Relaxed crystal structures

MnSnN2 (I-42d), relaxed in r2SCAN:
{"group": "I-42d", "cell": {"a": 4.841, "c": 9.537}, "sites": [["Mn", "4a", 0, 0, 0], ["Sn", "4b", 0, 0, 0.5], ["N", "8d", 0.2546, 0.25, 0.125]]}

Sr2Mg2Mn2Sn3 (I4mm), relaxed in r2SCAN:
{"group": "I4mm", "cell": {"a": 4.709, "c": 22.207}, "sites": [["Mn", "4b", 0, 0.5, 0.0721], ["Mg", "4b", 0, 0.5, 0.9258], ["Sn", "2a", 0, 0, 0.0038], ["Sn", "2a", 0, 0, 0.6452], ["Sn", "2a", 0, 0, 0.3445], ["Sr", "2a", 0, 0, 0.1847], ["Sr", "2a", 0, 0, 0.8046]]}

MnSnP2 (I-42d), relaxed in r2SCAN:
{"group": "I-42d", "cell": {"a": 5.755, "c": 11.319}, "sites": [["Mn", "4a", 0, 0, 0], ["Sn", "4b", 0, 0, 0.5], ["P", "8d", 0.2366, 0.25, 0.125]]}

Li3Mn2SnAs (P4mm), relaxed in r2SCAN:
{"group": "P4mm", "cell": {"a": 4.328, "c": 6.626}, "sites": [["Mn", "2c", 0.5, 0, 0], ["Sn", "1a", 0, 0, 0.2648], ["Li", "1b", 0.5, 0.5, 0.2783], ["Li", "2c", 0.5, 0, 0.5586], ["As", "1b", 0.5, 0.5, 0.7834]]}

Li3Mn2SnP (P4mm), relaxed in r2SCAN:
{"group": "P4mm", "cell": {"a": 4.239, "c": 6.585}, "sites": [["Mn", "2c", 0.5, 0, 0], ["Sn", "1a", 0, 0, 0.2722], ["Li", "1b", 0.5, 0.5, 0.2824], ["Li", "2c", 0.5, 0, 0.5735], ["P", "1b", 0.5, 0.5, 0.7987]]}

Li2MnSn (P4/nmm), relaxed in r2SCAN:
{"group": "P4/nmm", "origin": 2, "cell": {"a": 4.539, "c": 6.726}, "sites": [["Mn", "2a", 0.75, 0.25, 0], ["Li", "2b", 0.75, 0.25, 0.5], ["Sn", "2c", 0.25, 0.25, 0.2446], ["Li", "2c", 0.25, 0.25, 0.747]]}

Li3Mn2SnAs (P4mm), relaxed in HSE06:
{"group": "P4mm", "cell": {"a": 4.397, "c": 6.606}, "sites": [["Mn", "2c", 0.5, 0, 0], ["Sn", "1a", 0, 0, 0.2692], ["Li", "1b", 0.5, 0.5, 0.2893], ["Li", "2c", 0.5, 0, 0.5541], ["As", "1b", 0.5, 0.5, 0.7762]]}

Li3Mn2SnAs (P4/nmm), relaxed in r2SCAN:
{"group": "P4/nmm", "origin": 2, "cell": {"a": 4.338, "c": 13.228}, "sites": [["Mn", "2a", 0.75, 0.25, 0], ["Mn", "2b", 0.75, 0.25, 0.5], ["As", "2c", 0.25, 0.25, 0.1079], ["Li", "4f", 0.75, 0.25, 0.2252], ["Sn", "2c", 0.25, 0.25, 0.6322], ["Li", "2c", 0.25, 0.25, 0.3687]]}

Li3Mn2SnAs (Imma), relaxed in r2SCAN:
{"group": "Imma", "cell": {"a": 6.454, "b": 6.135, "c": 12.667}, "sites": [["Mn", "8f", 0.2829, 0, 0], ["Sn", "4e", 0, 0.25, 0.1127], ["As", "4e", 0, 0.25, 0.6248], ["Li", "8g", 0.25, 1.0123, 0.25], ["Li", "4e", 0, 0.25, 0.8799]]}
